Relaxed crystal structures

NaTl2VCl6 (C2/m), relaxed in r2SCAN+U:
{"group": "C2/m", "cell": {"a": 12.199, "b": 7.001, "c": 6.713, "beta": 90.58}, "sites": [["Na", "2a", 0, 0, 0], ["Tl", "4i", 0.3327, 0, 0.6505], ["V", "2c", 0, 0, 0.5], ["Cl", "4i", 0.1603, 0, 0.2928], ["Cl", "8j", 0.0797, 0.241, 0.7085]]}

Cs2TiVCl6 (P-3m1), relaxed in r2SCAN+U:
{"group": "P-3m1", "cell": {"a": 7.299, "c": 6.248}, "sites": [["Cs", "2d", "1/3", "2/3", 0.7532], ["V", "1a", 0, 0, 0], ["Ti", "1b", 0, 0, 0.5], ["Cl", "6i", 0.1576, 0.8424, 0.2425]]}

VReCl6 (P31m), relaxed in r2SCAN+U:
{"group": "P31m", "cell": {"a": 6.398, "c": 5.908}, "sites": [["V", "1a", 0, 0, 0], ["Re", "1a", 0, 0, 0.4856], ["Cl", "3c", 0.3011, 0, 0.2519], ["Cl", "3c", 0.7054, 0, 0.7309]]}

VReCl6 (Pmn21), relaxed in r2SCAN+U:
{"group": "Pmn2_1", "cell": {"a": 11.056, "b": 5.911, "c": 6.395}, "sites": [["V", "2a", 0, 0.7584, 0], ["Re", "2a", 0, 0.2448, 0], ["Cl", "2a", 0, 0.0108, 0.301], ["Cl", "4b", 0.1508, 0.0111, 0.8494], ["Cl", "2a", 0, 0.4898, 0.7052], ["Cl", "4b", 0.1477, 0.4895, 0.1476]]}

Li2VCl4 (Imma), relaxed in r2SCAN+U:
{"group": "Imma", "cell": {"a": 7.304, "b": 7.338, "c": 10.494}, "sites": [["V", "4a", 0, 0, 0], ["Li", "4d", 0.25, 0.25, 0.75], ["Li", "4e", 0, 0.25, 0.3602], ["Cl", "8h", 0, 0.986, 0.2369], ["Cl", "8i", 0.237, 0.25, 0.9983]]}

RbVWCl6 (P3m1), relaxed in r2SCAN+U:
{"group": "P3m1", "cell": {"a": 7.139, "c": 6.113}, "sites": [["Rb", "1b", "1/3", "2/3", 0.746], ["V", "1a", 0, 0, 0.0212], ["W", "1a", 0, 0, 0.5154], ["Cl", "3d", 0.1588, 0.8412, 0.2709], ["Cl", "3d", 0.8429, 0.1571, 0.7661]]}

RbVCl3 (P63/mmc), relaxed in r2SCAN+U:
{"group": "P6_3/mmc", "cell": {"a": 7.085, "c": 6.024}, "sites": [["Rb", "2d", "1/3", "2/3", 0.75], ["V", "2a", 0, 0, 0], ["Cl", "6h", 0.1616, 0.3232, 0.25]]}
